Relaxed structures: Fm-3m PtSn2(111) on P4/nmm Ta2Se(001)

3 cells of PtSn2(111) on 5 of Ta2Se(001), with [10-1] along [110]; the film is strained by +4.3% and +0.4% in the plane and −2.6% along its normal. The learned potential PET-MAD placed the film on the substrate, for up to three pairs of terminations. DFT then relaxed up to 6 Å on each side of the interface, with the rest of the substrate held and the rest of the film rigid, and the same atoms of each slab alone.

The interface (12 Pt, 20 Se, 24 Sn and 40 Ta atoms), relaxed in r2SCAN+rVV10:
96
Lattice="3.3664 3.3664 0 -10.0992 6.7328 0 0 0 46.08" pbc="T T F"
Se -0.003 1.685 6.754
Se -6.736 5.052 6.754
Se -3.369 5.052 6.754
Se -0.003 5.052 6.754
Se -6.736 8.418 6.754
Ta -1.686 3.363 7.963
Ta 1.68 3.363 7.963
Ta -8.419 6.729 7.963
Ta -5.053 6.729 7.963
Ta -1.686 6.729 7.963
Ta 0.001 1.684 9.565
Ta -6.732 5.05 9.565
Ta -3.366 5.05 9.565
Ta 0.001 5.05 9.565
Ta -6.732 8.416 9.565
Ta -5.05 3.366 11.084
Ta -1.683 3.366 11.084
Ta 1.683 3.366 11.084
Ta -8.416 6.733 11.084
Ta -5.05 6.733 11.084
Ta 0 1.683 12.711
Ta -6.733 5.05 12.711
Ta -3.366 5.05 12.711
Ta 0 5.05 12.711
Ta -6.733 8.416 12.711
Se -5.05 3.366 13.924
Se -1.683 3.366 13.924
Se 1.683 3.366 13.924
Se -8.416 6.733 13.924
Se -5.05 6.733 13.924
Se 0 1.683 16.701
Se -6.733 5.05 16.701
Se -3.366 5.05 16.701
Se 0 5.05 16.701
Se -6.733 8.416 16.701
Ta -5.05 3.366 17.914
Ta -1.683 3.366 17.914
Ta 1.683 3.366 17.914
Ta -8.416 6.733 17.914
Ta -5.05 6.733 17.914
Ta 0 1.683 19.541
Ta -6.733 5.05 19.541
Ta -3.366 5.05 19.541
Ta 0 5.05 19.541
Ta -6.733 8.416 19.541
Ta 1.679 3.37 21.028
Ta -8.413 6.73 21.046
Ta -5.048 3.368 21.078
Ta -1.689 3.375 21.061
Ta -5.044 6.729 21.082
Ta -0.005 1.692 22.639
Ta -6.73 5.047 22.727
Ta -0.006 5.065 22.695
Ta -6.73 8.413 22.669
Ta -3.361 5.051 22.751
Se 1.685 3.367 23.847
Se -1.66 3.349 23.916
Se -5.05 3.375 23.937
Se -8.43 6.746 23.884
Se -5.06 6.748 23.954
Sn -3.094 4.826 26.576
Sn -7.499 5.875 26.653
Sn 1.418 3.692 26.789
Pt -1.198 2.93 27.656
Pt -5.688 4.052 27.677
Pt -6.795 8.532 27.666
Sn 0.72 1.013 28.4
Sn -0.461 5.553 28.383
Sn -4.911 6.641 28.403
Sn -1.189 2.915 30.317
Sn -5.682 4.051 30.341
Sn -6.795 8.529 30.337
Pt 0.689 1.038 31.202
Pt -0.447 5.532 31.191
Pt -4.923 6.65 31.204
Sn 1.44 3.64 32.078
Sn -3.049 4.762 32.078
Sn -7.537 5.884 32.078
Sn 0.671 1.043 33.963
Sn -0.451 5.532 33.963
Sn -4.94 6.654 33.963
Pt 1.43 3.651 34.836
Pt -3.059 4.773 34.836
Pt -7.547 5.895 34.836
Sn -1.185 2.897 35.691
Sn -5.673 4.019 35.691
Sn -6.795 8.508 35.691
Sn 1.391 3.679 37.647
Sn -3.098 4.801 37.647
Sn -7.586 5.923 37.647
Pt -1.21 2.91 38.373
Pt -5.698 4.033 38.373
Pt -6.82 8.521 38.373
Sn 0.654 1.038 39.437
Sn -0.468 5.527 39.437
Sn -4.956 6.649 39.437

The strained slab of Fm-3m PtSn2(111) alone (12 Pt and 24 Sn atoms), relaxed in r2SCAN+rVV10:
36
Lattice="3.3664 3.3664 0 -10.0992 6.7328 0 0 0 25.92" pbc="T T F"
Sn 1.427 3.702 6.581
Sn -3.062 4.824 6.58
Sn -7.55 5.946 6.581
Pt -1.194 2.944 7.62
Pt -5.682 4.066 7.62
Pt -6.804 8.555 7.62
Sn 0.693 1.056 8.322
Sn -0.43 5.545 8.322
Sn -4.918 6.667 8.322
Sn -1.2 2.959 10.282
Sn -5.688 4.081 10.283
Sn -6.81 8.57 10.282
Pt 0.67 1.081 11.121
Pt -0.452 5.57 11.121
Pt -4.941 6.692 11.121
Sn 1.426 3.687 12.014
Sn -3.063 4.809 12.014
Sn -7.551 5.931 12.014
Sn 0.657 1.09 13.9
Sn -0.466 5.579 13.9
Sn -4.954 6.701 13.9
Pt 1.415 3.698 14.773
Pt -3.073 4.82 14.773
Pt -7.562 5.942 14.773
Sn -1.199 2.944 15.628
Sn -5.688 4.066 15.628
Sn -6.81 8.555 15.628
Sn 1.376 3.726 17.584
Sn -3.112 4.848 17.584
Sn -7.601 5.97 17.584
Pt -1.224 2.958 18.31
Pt -5.713 4.08 18.31
Pt -6.835 8.568 18.31
Sn 0.64 1.085 19.374
Sn -0.482 5.574 19.374
Sn -4.971 6.696 19.374
